Relaxed crystal structures

RaNi2Sb2 (C2/m), relaxed in r2SCAN+rVV10:
{"group": "C2/m", "cell": {"a": 12.458, "b": 4.367, "c": 4.646, "beta": 108.09}, "sites": [["Ra", "2a", 0, 0, 0], ["Ni", "4i", 0.2476, 0, 0.8362], ["Sb", "4i", 0.3356, 0, 0.4003]]}

CoNiSb2 (P-3m1), relaxed in r2SCAN+rVV10:
{"group": "P-3m1", "cell": {"a": 3.885, "c": 5.081}, "sites": [["Co", "1a", 0, 0, 0], ["Ni", "1b", 0, 0, 0.5], ["Sb", "2d", "1/3", "2/3", 0.2417]]}

V3Ni4Sb4 (I-42m), relaxed in r2SCAN+rVV10:
{"group": "I-42m", "cell": {"a": 5.785, "c": 11.553}, "sites": [["V", "2b", 0, 0, 0.5], ["V", "4d", 0, 0.5, 0.25], ["Ni", "8i", 0.2703, 0.2703, 0.1241], ["Sb", "4c", 0, 0.5, 0], ["Sb", "4e", 0, 0, 0.2318]]}

V2Ni3Sb3 (Imm2), relaxed in r2SCAN+rVV10:
{"group": "Imm2", "cell": {"a": 4.078, "b": 12.134, "c": 5.789}, "sites": [["V", "4d", 0, 0.3323, 0], ["Ni", "2b", 0, 0.5, 0.7817], ["Ni", "4d", 0, 0.1765, 0.7465], ["Sb", "2a", 0, 0, 0.5186], ["Sb", "4d", 0, 0.3454, 0.4991]]}

FeNiSb2 (P-3m1), relaxed in r2SCAN+rVV10:
{"group": "P-3m1", "cell": {"a": 4.032, "c": 5.076}, "sites": [["Fe", "1a", 0, 0, 0], ["Ni", "1b", 0, 0, 0.5], ["Sb", "2d", "1/3", "2/3", 0.2567]]}

VNiSb2 (P-3m1), relaxed in r2SCAN+rVV10:
{"group": "P-3m1", "cell": {"a": 3.931, "c": 5.644}, "sites": [["V", "1a", 0, 0, 0], ["Ni", "1b", 0, 0, 0.5], ["Sb", "2d", "1/3", "2/3", 0.2798]]}

VNi2Sb2 (I-42d), relaxed in r2SCAN+rVV10:
{"group": "I-42d", "cell": {"a": 5.729, "c": 11.369}, "sites": [["V", "4a", 0, 0, 0], ["Ni", "8d", 0.2183, 0.25, 0.125], ["Sb", "8c", 0, 0, 0.2661]]}

VNi2Sb3 (Cmcm), relaxed in r2SCAN+rVV10:
{"group": "Cmcm", "cell": {"a": 3.876, "b": 21.288, "c": 5.268}, "sites": [["V", "4a", 0, 0, 0], ["Ni", "8f", 0, 0.3287, -0.0001], ["Sb", "4c", 0, 0.1166, 0.25], ["Sb", "4c", 0, 0.4325, 0.25], ["Sb", "4c", 0, 0.7757, 0.25]]}

V2NiSb2 (P-6m2), relaxed in r2SCAN+rVV10:
{"group": "P-6m2", "cell": {"a": 4.279, "c": 5.563}, "sites": [["V", "2g", 0, 0, 0.2616], ["Sb", "1c", "1/3", "2/3", 0], ["Sb", "1f", "2/3", "1/3", 0.5], ["Ni", "1e", "2/3", "1/3", 0]]}

V3Ni4Sb4 (P-43m), relaxed in r2SCAN+rVV10:
{"group": "P-43m", "cell": {"a": 5.802}, "sites": [["V", "3c", 0, 0.5, 0.5], ["Ni", "4e", 0.256, 0.256, 0.256], ["Sb", "1b", 0.5, 0.5, 0.5], ["Sb", "3d", 0.5, 0, 0]]}
